Relaxed structures from a DFT study of an adlayer of CH3C on Ni/Si-terminated NiSi(111)

They can include metastable forms and reference structures, such as a clean host or a free molecule. Learned potentials proposed many of the starting structures, and made any amorphous part.

A slab (C20H30Ni42Si48), relaxed in rev-vdW-DF2 with the first 51 atoms held:
140
Lattice="12.2077 0 0 -3.6401 9.4845 0 0 0 25" pbc="T T F"
Si 10.925 0.632 6
Si 5.643 3.794 6
Si 0.36 6.955 6
Ni 10.224 2.833 6.214
Ni 4.942 5.995 6.214
Ni -0.341 9.156 6.214
Si 5.426 0.475 6.349
Si 0.144 3.637 6.349
Si 7.069 6.798 6.349
Si 1.746 1.488 6.425
Si 8.671 4.65 6.425
Si 3.389 7.811 6.425
Ni 3.874 2.291 6.56
Ni -1.409 5.453 6.56
Ni 5.516 8.614 6.56
Si 8.455 1.331 6.774
Si 3.172 4.492 6.774
Si -2.11 7.654 6.774
Ni 6.365 2.25 7.511
Ni 1.083 5.412 7.511
Ni 8.008 8.573 7.511
Ni -0.119 1.743 7.78
Ni 6.806 4.905 7.78
Ni 1.523 8.066 7.78
Si 9.998 2.662 8.517
Si 4.716 5.824 8.517
Si -0.567 8.985 8.517
Ni 2.372 1.702 8.731
Ni 9.297 4.863 8.731
Ni 4.015 8.025 8.731
Si 6.102 0.357 8.942
Si 4.499 2.505 8.866
Si 0.82 3.518 8.942
Si -0.783 5.667 8.866
Si 7.745 6.68 8.942
Si 6.142 8.828 8.866
Ni 8.229 1.16 9.077
Ni 2.947 4.321 9.077
Ni -2.336 7.483 9.077
Si 0.603 0.2 9.291
Si 7.528 3.361 9.291
Si 2.246 6.522 9.291
Ni 10.721 1.119 10.028
Ni 5.438 4.28 10.028
Ni 0.156 7.441 10.028
Ni 4.236 0.612 10.296
Ni -1.046 3.773 10.296
Ni 5.879 6.934 10.296
Si 2.147 1.531 11.033
Si 9.072 4.692 11.033
Si 3.789 7.854 11.033
Ni 1.401 3.718 11.337
Ni 6.682 0.541 11.355
Si 8.838 1.335 11.408
Si 5.259 2.373 11.376
Si 3.545 4.505 11.356
Si -1.694 7.67 11.398
Si 6.878 8.735 11.388
Si -0.027 5.524 11.484
Ni 8.33 6.922 11.461
Ni 7.343 3.168 11.644
Ni 2.075 6.308 11.608
Ni 0.456 0.008 11.692
Si 6.6 5.386 11.791
Si 1.317 8.487 11.755
Si -0.285 2.198 11.869
Ni 3.359 2.567 12.549
Ni 9.817 3.063 12.478
Ni 4.454 6.232 12.522
Ni -0.741 9.417 12.493
Ni -1.909 5.744 12.649
Ni 4.973 8.912 12.639
Ni 5.723 2.423 13.649
Ni 7.347 8.603 13.581
Si 4.363 4.219 13.768
Si 9.936 1.157 13.946
Si -0.641 7.389 13.924
Si 7.896 3.033 14.014
Ni 6.465 4.913 13.959
Ni 0.168 5.1 14.004
Si 8.766 6.829 13.968
Ni 1.209 8.693 13.956
Ni -0.507 2.764 14.133
Si 5.483 7.307 14.236
Si 1.06 0.223 14.289
Si 3.802 1.184 14.281
Si 1.852 3.233 14.256
Si 9.844 4.431 14.417
Si 2.756 6.455 14.367
Si 7.221 0.034 14.498
C 11.535 0.73 14.882
C 7.126 6.608 14.875
C 0.959 6.864 14.886
C -2.155 7.924 14.942
C 8.414 1.459 15.038
C 3.01 4.632 15.021
C 5.504 0.784 15.053
C 2.224 1.554 15.227
C 3.996 7.736 15.346
C -0.842 4.148 15.418
C 11.209 0.425 16.351
C 7.168 6.315 16.387
C 0.972 6.918 16.421
C -2.102 7.564 16.432
H 6.658 9.297 16.449
C 8.488 1.957 16.497
C 3.479 4.429 16.467
C 5.456 0.986 16.586
H 9.324 2.661 16.624
H 3.917 3.43 16.6
H -1.945 6.479 16.559
C 1.993 1.519 16.741
H 4.275 5.14 16.726
H 6.294 5.71 16.684
H 8.058 5.726 16.657
H 5.43 2.057 16.845
H 7.576 2.511 16.773
H 1.834 6.387 16.847
H 1.019 7.954 16.788
H 11.029 1.343 16.93
C -0.542 4.1 16.883
H 0.085 6.461 16.86
C 4.106 7.802 16.879
H 8.373 9.377 16.866
H 4.558 0.526 17.029
H 1.004 1.914 17.003
H 7.15 7.221 17.014
H 9.18 7.798 16.966
H -1.282 8.074 16.955
H 2.05 0.497 17.14
H 6.32 0.563 17.111
H 0.536 4.167 17.088
H 8.62 1.149 17.232
H 2.676 4.54 17.215
H 4.843 8.566 17.174
H 2.732 2.111 17.294
H -0.89 3.148 17.324
H 4.445 6.863 17.335
H 3.16 8.066 17.368
H -1.043 4.898 17.458

A slab (C20H30Ni42Si48), relaxed in rev-vdW-DF2 with the first 51 atoms held:
140
Lattice="12.2077 0 0 -3.6401 9.4845 0 0 0 25" pbc="T T F"
Si 10.925 0.632 6
Si 5.643 3.794 6
Si 0.36 6.955 6
Ni 10.224 2.833 6.214
Ni 4.942 5.995 6.214
Ni -0.341 9.156 6.214
Si 5.426 0.475 6.349
Si 0.144 3.637 6.349
Si 7.069 6.798 6.349
Si 1.746 1.488 6.425
Si 8.671 4.65 6.425
Si 3.389 7.811 6.425
Ni 3.874 2.291 6.56
Ni -1.409 5.453 6.56
Ni 5.516 8.614 6.56
Si 8.455 1.331 6.774
Si 3.172 4.492 6.774
Si -2.11 7.654 6.774
Ni 6.365 2.25 7.511
Ni 1.083 5.412 7.511
Ni 8.008 8.573 7.511
Ni -0.119 1.743 7.78
Ni 6.806 4.905 7.78
Ni 1.523 8.066 7.78
Si 9.998 2.662 8.517
Si 4.716 5.824 8.517
Si -0.567 8.985 8.517
Ni 2.372 1.702 8.731
Ni 9.297 4.863 8.731
Ni 4.015 8.025 8.731
Si 6.102 0.357 8.942
Si 4.499 2.505 8.866
Si 0.82 3.518 8.942
Si -0.783 5.667 8.866
Si 7.745 6.68 8.942
Si 6.142 8.828 8.866
Ni 8.229 1.16 9.077
Ni 2.947 4.321 9.077
Ni -2.336 7.483 9.077
Si 0.603 0.2 9.291
Si 7.528 3.361 9.291
Si 2.246 6.522 9.291
Ni 10.721 1.119 10.028
Ni 5.438 4.28 10.028
Ni 0.156 7.441 10.028
Ni 4.236 0.612 10.296
Ni -1.046 3.773 10.296
Ni 5.879 6.934 10.296
Si 2.147 1.531 11.033
Si 9.072 4.692 11.033
Si 3.789 7.854 11.033
Ni 1.393 3.747 11.29
Si -0.083 5.56 11.348
Ni 8.326 6.889 11.341
Ni 6.679 0.553 11.425
Si 8.829 1.318 11.373
Si 3.571 4.505 11.354
Si -1.718 7.653 11.428
Si 6.896 8.722 11.362
Si 5.217 2.389 11.537
Ni 2.028 6.358 11.558
Ni -3.2 9.48 11.636
Ni 7.33 3.175 11.663
Si -0.29 2.21 11.809
Si 6.623 5.343 11.784
Si 1.257 8.562 11.869
Ni 9.769 3.031 12.54
Ni 4.399 6.219 12.577
Ni -0.829 9.444 12.581
Ni 3.292 2.662 12.652
Ni -1.923 5.715 12.676
Ni 5.025 8.86 12.674
Ni 0.443 5.474 13.577
Si 6.252 7.075 13.57
Ni 7.388 9.013 13.621
Si 6.86 0.268 13.816
Si 1.372 3.302 13.818
Si 2.4 6.667 13.778
Si -0.703 7.453 13.92
Si 9.316 1.196 13.984
Ni 6.27 4.767 13.991
Ni -0.472 1.932 14.058
Si 3.822 4.413 14.062
Si -2.666 9.387 14.134
Si 8.116 3.518 14.215
Ni 1.026 8.967 14.206
Ni 5.576 2.26 14.263
Si -1.337 4.105 14.259
Si 3.125 1.359 14.408
Si 9.056 6.21 14.595
C 2.03 4.953 14.78
C 2.778 8.183 14.798
C 7.61 1.759 14.892
C 7.227 6.369 14.953
C 1.355 1.671 15.1
C -2.155 7.772 15.149
C 10.613 0.768 15.151
C 5.088 3.902 15.276
C 9.433 4.477 15.426
C 4.516 0.999 15.489
C 3.443 7.917 16.143
H 4.407 8.441 16.224
C 1.684 5.125 16.267
H 3.657 6.847 16.286
C 7.657 1.664 16.419
C 6.948 6.538 16.435
H 0.784 4.544 16.521
H 1.442 6.174 16.497
C 10.706 0.344 16.578
C 1.235 1.879 16.613
H 5.919 6.863 16.643
C -1.711 7.882 16.614
H 7.153 0.777 16.807
H 8.685 1.65 16.791
C 4.983 4.047 16.762
H -1.02 8.721 16.772
H 8.005 9.303 16.803
H 0.298 2.384 16.886
H 7.169 2.537 16.869
C 9.55 4.26 16.932
H 2.49 4.807 16.943
H -1.166 6.971 16.916
H 7.627 7.27 16.896
H 6.243 9.156 16.871
C 4.614 0.846 16.983
H 2.064 2.497 16.99
H 4.743 5.087 17.037
H 7.103 5.59 16.967
H 2.831 8.229 17.006
H 1.262 0.93 17.165
H 10 3.281 17.164
H 4.176 3.42 17.178
H 10.669 1.211 17.264
H 5.903 3.79 17.312
H -2.556 7.997 17.314
H 1.346 9.334 17.274
H 10.208 5.023 17.381
H 3.63 0.955 17.468
H 5.274 1.581 17.459
H 8.59 4.311 17.466

A slab (C22H33Ni42Si48), relaxed in rev-vdW-DF2 with the first 51 atoms held:
145
Lattice="12.2077 0 0 -3.6401 9.4845 0 0 0 25" pbc="T T F"
Si 10.925 0.632 6
Si 5.643 3.794 6
Si 0.36 6.955 6
Ni 10.224 2.833 6.214
Ni 4.942 5.995 6.214
Ni -0.341 9.156 6.214
Si 5.426 0.475 6.349
Si 0.144 3.637 6.349
Si 7.069 6.798 6.349
Si 1.746 1.488 6.425
Si 8.671 4.65 6.425
Si 3.389 7.811 6.425
Ni 3.874 2.291 6.56
Ni -1.409 5.453 6.56
Ni 5.516 8.614 6.56
Si 8.455 1.331 6.774
Si 3.172 4.492 6.774
Si -2.11 7.654 6.774
Ni 6.365 2.25 7.511
Ni 1.083 5.412 7.511
Ni 8.008 8.573 7.511
Ni -0.119 1.743 7.78
Ni 6.806 4.905 7.78
Ni 1.523 8.066 7.78
Si 9.998 2.662 8.517
Si 4.716 5.824 8.517
Si -0.567 8.985 8.517
Ni 2.372 1.702 8.731
Ni 9.297 4.863 8.731
Ni 4.015 8.025 8.731
Si 6.102 0.357 8.942
Si 4.499 2.505 8.866
Si 0.82 3.518 8.942
Si -0.783 5.667 8.866
Si 7.745 6.68 8.942
Si 6.142 8.828 8.866
Ni 8.229 1.16 9.077
Ni 2.947 4.321 9.077
Ni -2.336 7.483 9.077
Si 0.603 0.2 9.291
Si 7.528 3.361 9.291
Si 2.246 6.522 9.291
Ni 10.721 1.119 10.028
Ni 5.438 4.28 10.028
Ni 0.156 7.441 10.028
Ni 4.236 0.612 10.296
Ni -1.046 3.773 10.296
Ni 5.879 6.934 10.296
Si 2.147 1.531 11.033
Si 9.072 4.692 11.033
Si 3.789 7.854 11.033
Ni 1.38 3.713 11.339
Si 3.517 4.516 11.327
Si 8.838 1.386 11.363
Si 5.232 2.383 11.359
Si -1.729 7.655 11.396
Si 6.913 8.726 11.377
Si -0.031 5.537 11.486
Ni 6.642 0.565 11.584
Ni 7.33 3.165 11.628
Ni 8.291 6.889 11.571
Ni 0.445 0.018 11.747
Ni 2.063 6.334 11.736
Si 6.633 5.353 11.808
Si -0.32 2.203 11.877
Si 1.305 8.496 11.859
Ni 4.588 6.191 12.368
Ni 3.335 2.599 12.526
Ni 9.761 3.11 12.517
Ni 5.01 8.95 12.522
Ni -0.748 9.372 12.481
Ni -1.919 5.764 12.637
Ni 5.648 2.526 13.611
Ni 7.212 8.6 13.632
Si 4.314 4.338 13.741
Si 9.791 1.149 13.892
Si 7.791 3.142 13.985
Si -0.914 7.398 13.97
Si 1.768 3.235 14.126
Ni 0.13 5.028 14.061
Ni 6.432 5.12 14.113
Si 5.091 7.411 14.143
Ni 1.061 8.629 14.126
Si 0.814 0.194 14.231
Si 6.862 0.32 14.202
Si 3.628 1.186 14.239
Ni -0.556 2.677 14.158
Si 2.275 6.447 14.158
Si 8.386 6.656 14.176
Si 10.021 4.426 14.394
C 11.333 0.758 14.916
C 8.238 1.49 14.916
C 2.843 4.71 14.88
C 0.572 6.797 14.996
C 6.654 7.053 15.034
C -2.472 7.848 14.971
C 3.445 7.89 14.968
C 5.276 0.976 15.063
C 2.019 1.543 15.139
C 8.288 4.756 15.079
C -0.801 4.016 15.505
C 3.277 4.579 16.348
C 11.121 0.528 16.404
C 8.367 1.719 16.423
H 3.773 3.613 16.518
C 0.595 6.821 16.521
C -2.287 7.644 16.479
C 3.34 8.017 16.495
H 10.19 0.001 16.614
C 5.236 1.254 16.579
H 9.265 2.308 16.643
C 8.128 4.713 16.605
H 4.028 5.341 16.608
C 6.453 7.093 16.555
C 1.836 1.6 16.659
H -2.077 6.589 16.702
H 5.205 2.337 16.781
H 7.509 2.263 16.827
H 5.714 7.848 16.837
H 2.368 8.393 16.808
H 0.846 1.974 16.931
H 7.138 4.348 16.921
H 6.047 6.134 16.913
H 1.492 6.342 16.928
H 0.585 7.854 16.903
H -1.45 8.226 16.882
H 4.079 8.724 16.888
H 8.289 9.442 16.863
H 4.338 0.813 17.041
H 8.464 0.796 17.005
H 11.069 1.471 16.961
C -0.61 4.024 16.988
H -0.257 6.322 16.972
H 3.505 7.068 17.019
H 1.951 0.614 17.128
H 6.093 0.862 17.131
H 2.569 2.261 17.135
H 8.88 4.062 17.062
H 2.451 4.652 17.07
H 8.271 5.695 17.055
H 7.347 7.308 17.146
H 9.037 7.909 17.07
H 0.437 4.165 17.29
H -0.934 3.068 17.437
H -1.209 4.795 17.501

A slab (C22H33Ni42Si48), relaxed in rev-vdW-DF2 with the first 51 atoms held:
145
Lattice="12.2077 0 0 -3.6401 9.4845 0 0 0 25" pbc="T T F"
Si 10.925 0.632 6
Si 5.643 3.794 6
Si 0.36 6.955 6
Ni 10.224 2.833 6.214
Ni 4.942 5.995 6.214
Ni -0.341 9.156 6.214
Si 5.426 0.475 6.349
Si 0.144 3.637 6.349
Si 7.069 6.798 6.349
Si 1.746 1.488 6.425
Si 8.671 4.65 6.425
Si 3.389 7.811 6.425
Ni 3.874 2.291 6.56
Ni -1.409 5.453 6.56
Ni 5.516 8.614 6.56
Si 8.455 1.331 6.774
Si 3.172 4.492 6.774
Si -2.11 7.654 6.774
Ni 6.365 2.25 7.511
Ni 1.083 5.412 7.511
Ni 8.008 8.573 7.511
Ni -0.119 1.743 7.78
Ni 6.806 4.905 7.78
Ni 1.523 8.066 7.78
Si 9.998 2.662 8.517
Si 4.716 5.824 8.517
Si -0.567 8.985 8.517
Ni 2.372 1.702 8.731
Ni 9.297 4.863 8.731
Ni 4.015 8.025 8.731
Si 6.102 0.357 8.942
Si 4.499 2.505 8.866
Si 0.82 3.518 8.942
Si -0.783 5.667 8.866
Si 7.745 6.68 8.942
Si 6.142 8.828 8.866
Ni 8.229 1.16 9.077
Ni 2.947 4.321 9.077
Ni -2.336 7.483 9.077
Si 0.603 0.2 9.291
Si 7.528 3.361 9.291
Si 2.246 6.522 9.291
Ni 10.721 1.119 10.028
Ni 5.438 4.28 10.028
Ni 0.156 7.441 10.028
Ni 4.236 0.612 10.296
Ni -1.046 3.773 10.296
Ni 5.879 6.934 10.296
Si 2.147 1.531 11.033
Si 9.072 4.692 11.033
Si 3.789 7.854 11.033
Ni 8.356 6.876 11.214
Ni 6.675 0.568 11.325
Si 8.828 1.339 11.339
Ni 1.416 3.713 11.293
Si 5.255 2.397 11.41
Si 3.561 4.469 11.427
Si -0.006 5.527 11.438
Si -1.727 7.644 11.414
Si 6.937 8.684 11.487
Ni -3.191 9.483 11.574
Ni 7.374 3.182 11.694
Ni 2.102 6.341 11.66
Si -0.298 2.193 11.805
Si 6.659 5.384 11.764
Si 1.314 8.537 11.76
Ni 9.816 3.074 12.486
Ni 4.557 6.21 12.479
Ni -1.94 5.706 12.622
Ni 4.998 8.885 12.593
Ni -0.82 9.378 12.594
Ni 3.36 2.551 12.652
Ni 5.884 2.084 13.605
Si 9.587 1.13 13.717
Ni 0.649 5.449 13.665
Si -0.733 7.253 13.782
Ni 1.321 8.009 13.915
Ni 7.399 8.928 13.944
Si 4.596 4.134 13.957
Ni 6.475 5.378 13.98
Ni -0.6 1.887 14.074
Si 3.94 0.995 14.247
Si -1.4 4.159 14.23
Si 2.956 6.375 14.237
Si 5.585 7.42 14.216
Si 8.009 3.274 14.38
Si 3.651 9.442 14.423
Si 2.042 3.113 14.488
Si 9.039 6.345 14.522
Si -2.119 9.464 14.628
C 5.511 0.273 14.894
C 0.243 3.572 14.935
C 6.2 3.632 14.937
C 7.325 7.067 14.934
C 8.356 1.471 15.085
C 3.126 4.607 15.104
C 12.02 0.444 15.221
C 9.289 4.551 15.334
C -1.847 7.635 15.252
C 4.09 7.719 15.327
C 2.595 1.429 15.481
C 5.55 0.258 16.44
C 5.989 3.378 16.422
C 8.958 1.354 16.48
C 0.222 3.817 16.465
C 7.242 7.061 16.478
H 9.881 1.941 16.567
H 4.982 2.997 16.63
C 3.202 4.76 16.629
C -1.209 7.4 16.626
H 9.242 0.315 16.682
C 11.937 0.425 16.732
H 0.338 4.887 16.693
H -0.901 6.352 16.748
H 6.7 2.651 16.831
H 6.86 6.1 16.85
H -0.292 7.997 16.751
H 1.557 8.774 16.823
H 6.554 0.418 16.85
H 4.919 1.028 16.877
H -0.719 3.489 16.925
C 9.163 4.522 16.87
C 4.043 7.634 16.859
H 6.558 7.83 16.855
C 2.665 1.371 17.016
H 1.03 3.305 16.995
H 6.095 4.305 17.011
H 4.161 5.163 16.961
H 2.417 5.436 17
H 8.214 7.236 16.96
H 10.999 0.005 17.102
H -0.22 1.445 17.139
H 3.063 3.81 17.154
H 8.115 4.536 17.186
H 3.033 7.425 17.235
H -3.104 9.326 17.198
H 8.281 1.671 17.291
H 9.609 3.636 17.334
H 9.64 5.394 17.335
H 4.698 6.851 17.255
H 4.361 8.569 17.338
H 2.889 0.361 17.383
H 3.445 2.025 17.432
H 1.73 1.671 17.497
H -1.88 7.643 17.468

A slab (C22H33Ni42Si48), relaxed in rev-vdW-DF2 with the first 51 atoms held:
145
Lattice="12.2077 0 0 -3.6401 9.4845 0 0 0 25" pbc="T T F"
Si 10.925 0.632 6
Si 5.643 3.794 6
Si 0.36 6.955 6
Ni 10.224 2.833 6.214
Ni 4.942 5.995 6.214
Ni -0.341 9.156 6.214
Si 5.426 0.475 6.349
Si 0.144 3.637 6.349
Si 7.069 6.798 6.349
Si 1.746 1.488 6.425
Si 8.671 4.65 6.425
Si 3.389 7.811 6.425
Ni 3.874 2.291 6.56
Ni -1.409 5.453 6.56
Ni 5.516 8.614 6.56
Si 8.455 1.331 6.774
Si 3.172 4.492 6.774
Si -2.11 7.654 6.774
Ni 6.365 2.25 7.511
Ni 1.083 5.412 7.511
Ni 8.008 8.573 7.511
Ni -0.119 1.743 7.78
Ni 6.806 4.905 7.78
Ni 1.523 8.066 7.78
Si 9.998 2.662 8.517
Si 4.716 5.824 8.517
Si -0.567 8.985 8.517
Ni 2.372 1.702 8.731
Ni 9.297 4.863 8.731
Ni 4.015 8.025 8.731
Si 6.102 0.357 8.942
Si 4.499 2.505 8.866
Si 0.82 3.518 8.942
Si -0.783 5.667 8.866
Si 7.745 6.68 8.942
Si 6.142 8.828 8.866
Ni 8.229 1.16 9.077
Ni 2.947 4.321 9.077
Ni -2.336 7.483 9.077
Si 0.603 0.2 9.291
Si 7.528 3.361 9.291
Si 2.246 6.522 9.291
Ni 10.721 1.119 10.028
Ni 5.438 4.28 10.028
Ni 0.156 7.441 10.028
Ni 4.236 0.612 10.296
Ni -1.046 3.773 10.296
Ni 5.879 6.934 10.296
Si 2.147 1.531 11.033
Si 9.072 4.692 11.033
Si 3.789 7.854 11.033
Si 5.201 2.408 11.345
Si 3.535 4.579 11.348
Ni 8.35 6.882 11.292
Si 8.824 1.344 11.377
Ni 1.372 3.712 11.362
Si -1.722 7.665 11.36
Si -0.041 5.534 11.482
Si 6.929 8.693 11.492
Ni 6.624 0.579 11.594
Ni 7.302 3.176 11.631
Ni 0.432 0.042 11.72
Ni 2.045 6.343 11.692
Si 6.619 5.385 11.849
Si -0.354 2.209 11.918
Si 1.328 8.501 11.868
Ni 4.565 6.296 12.436
Ni 3.295 2.65 12.523
Ni 9.71 3.092 12.524
Ni -0.727 9.363 12.451
Ni -1.958 5.758 12.618
Ni 5.032 8.921 12.589
Ni 5.489 2.515 13.594
Si 4.332 4.462 13.796
Si 8.462 6.544 13.8
Si 9.583 1.124 13.942
Si -1.093 7.525 13.892
Si 7.595 3.222 13.95
Si 1.639 3.302 14.037
Ni -0.064 4.947 14.086
Ni 6.348 5.754 14.135
Si 1.983 6.412 14.091
Ni 6.941 8.288 14.116
Si 0.545 0.286 14.162
Si 6.619 0.463 14.182
Si 3.413 1.181 14.232
Ni -0.698 2.609 14.201
Ni 1.045 8.619 14.152
Si 4.606 7.544 14.319
Si 9.832 4.427 14.389
C 2.729 4.754 14.818
C -2.738 7.944 14.797
C 8.031 1.548 14.918
C 0.268 6.745 14.941
C 11.069 0.667 14.988
C 8.055 4.813 14.998
C 2.896 8.032 14.966
C 5.031 1.098 15.098
C 1.775 1.577 15.063
C -1.027 3.988 15.527
C 5.909 7.174 15.494
C 3.04 4.666 16.316
C -2.738 7.623 16.291
C 8.187 1.771 16.422
C 10.95 0.546 16.502
C 7.807 4.792 16.506
H -2.437 6.581 16.468
C 0.221 6.867 16.459
C 2.899 8.125 16.503
C 5.016 1.374 16.606
C 1.628 1.667 16.587
H 9.079 2.376 16.627
H 3.56 3.727 16.553
H 3.732 5.465 16.618
H 6.814 4.384 16.749
H 8.476 7.738 16.724
H 4.973 2.46 16.797
H 0.16 7.923 16.77
H 3.677 8.819 16.84
H 6.43 9.456 16.794
H 0.659 2.072 16.884
H 7.333 2.3 16.853
H 7.848 5.795 16.922
H -0.649 6.377 16.889
H 1.1 6.434 16.948
H -2.044 8.257 16.861
H 1.959 8.494 16.911
H 11.818 0.068 16.958
H 8.313 0.838 16.985
H 10.856 1.522 16.99
H 2.393 2.312 17.031
C -0.881 4.047 17.018
H 8.559 4.201 17.045
H 2.149 4.716 16.959
H 3.104 7.163 16.984
C 5.924 7.161 17
H 1.735 0.682 17.066
H 4.135 0.924 17.092
H 5.891 1.005 17.144
H 0.153 4.238 17.341
H 5.551 6.194 17.379
H 5.281 7.935 17.444
H -1.175 3.095 17.496
H -1.522 4.811 17.49
H 6.911 7.299 17.463

A slab (C22H33Ni42Si48), relaxed in rev-vdW-DF2 with the first 51 atoms held:
145
Lattice="12.2077 0 0 -3.6401 9.4845 0 0 0 25" pbc="T T F"
Si 10.925 0.632 6
Si 5.643 3.794 6
Si 0.36 6.955 6
Ni 10.224 2.833 6.214
Ni 4.942 5.995 6.214
Ni -0.341 9.156 6.214
Si 5.426 0.475 6.349
Si 0.144 3.637 6.349
Si 7.069 6.798 6.349
Si 1.746 1.488 6.425
Si 8.671 4.65 6.425
Si 3.389 7.811 6.425
Ni 3.874 2.291 6.56
Ni -1.409 5.453 6.56
Ni 5.516 8.614 6.56
Si 8.455 1.331 6.774
Si 3.172 4.492 6.774
Si -2.11 7.654 6.774
Ni 6.365 2.25 7.511
Ni 1.083 5.412 7.511
Ni 8.008 8.573 7.511
Ni -0.119 1.743 7.78
Ni 6.806 4.905 7.78
Ni 1.523 8.066 7.78
Si 9.998 2.662 8.517
Si 4.716 5.824 8.517
Si -0.567 8.985 8.517
Ni 2.372 1.702 8.731
Ni 9.297 4.863 8.731
Ni 4.015 8.025 8.731
Si 6.102 0.357 8.942
Si 4.499 2.505 8.866
Si 0.82 3.518 8.942
Si -0.783 5.667 8.866
Si 7.745 6.68 8.942
Si 6.142 8.828 8.866
Ni 8.229 1.16 9.077
Ni 2.947 4.321 9.077
Ni -2.336 7.483 9.077
Si 0.603 0.2 9.291
Si 7.528 3.361 9.291
Si 2.246 6.522 9.291
Ni 10.721 1.119 10.028
Ni 5.438 4.28 10.028
Ni 0.156 7.441 10.028
Ni 4.236 0.612 10.296
Ni -1.046 3.773 10.296
Ni 5.879 6.934 10.296
Si 2.147 1.531 11.033
Si 9.072 4.692 11.033
Si 3.789 7.854 11.033
Ni 6.698 0.553 11.349
Ni 8.314 6.879 11.321
Si 8.876 1.333 11.435
Si 5.269 2.384 11.386
Ni 1.405 3.71 11.358
Si 3.562 4.493 11.413
Si -1.735 7.646 11.383
Si 6.889 8.705 11.417
Si -0.032 5.534 11.458
Ni 7.394 3.118 11.582
Ni -3.205 9.456 11.59
Si 6.649 5.313 11.704
Ni 2.093 6.338 11.671
Si -0.331 2.18 11.766
Si 1.328 8.542 11.79
Ni 4.578 6.228 12.484
Ni -0.817 9.39 12.521
Ni 3.377 2.564 12.608
Ni 9.78 3.106 12.561
Ni -1.972 5.758 12.646
Ni 5.019 8.914 12.652
Ni 5.852 2.119 13.576
Ni 0.613 5.631 13.711
Ni 7.426 8.309 13.709
Si -0.804 7.377 13.784
Si 9.953 0.956 13.949
Si 4.734 4.175 13.854
Ni 6.58 5.562 13.922
Ni -0.457 2.293 13.973
Ni 1.273 8.137 13.995
Si 3.857 0.996 14.219
Si 2.874 6.338 14.174
Si -1.374 4.333 14.298
Si 5.404 7.413 14.341
Si 1.261 0.072 14.392
Si 7.268 0.084 14.428
Si 2.016 3.207 14.435
Si 8.229 3.235 14.398
Si 8.914 6.39 14.612
C 11.651 0.456 14.827
C 6.41 3.712 14.772
C 5.49 0.481 14.932
C 0.323 3.898 15.007
C 3.268 4.592 15.015
C 8.528 1.419 15.161
C 7.137 6.941 15.198
C -2.023 7.771 15.174
C 2.394 1.441 15.341
C 3.868 7.772 15.329
C 9.336 4.629 15.413
C 6.156 3.536 16.266
C 11.658 0.387 16.356
C 5.402 0.533 16.474
H 5.164 3.117 16.46
C 0.315 4.053 16.547
C 3.416 4.784 16.528
C -1.341 7.622 16.541
H -0.442 8.253 16.61
C 8.835 1.364 16.664
H 6.875 2.865 16.74
H -0.985 6.591 16.685
C 7.076 7.03 16.719
H -3.344 9.293 16.749
H 4.701 1.292 16.823
H -0.484 1.395 16.788
H 6.204 4.489 16.811
H 0.103 5.09 16.85
H 4.345 5.308 16.772
C 3.669 7.731 16.849
H 7.12 9.411 16.761
C 2.344 1.438 16.878
H 9.734 1.936 16.919
H 2.588 5.374 16.939
H 1.41 9.056 16.877
H 9.011 0.337 17.009
H 6.359 0.751 16.956
H -0.451 3.417 17.016
H 1.264 3.786 17.016
C 9.276 4.595 16.95
H 3.442 3.841 17.084
H 6.794 6.055 17.144
H 2.641 7.452 17.123
H 6.32 7.743 17.08
H 8.035 7.304 17.182
H 2.556 0.454 17.311
H 1.369 1.75 17.263
H 8.029 1.762 17.297
H 3.079 2.126 17.319
H 8.248 4.515 17.32
H 4.335 7.018 17.347
H 3.86 8.702 17.314
H 9.831 3.755 17.384
H 9.698 5.506 17.397
H -1.994 7.866 17.397
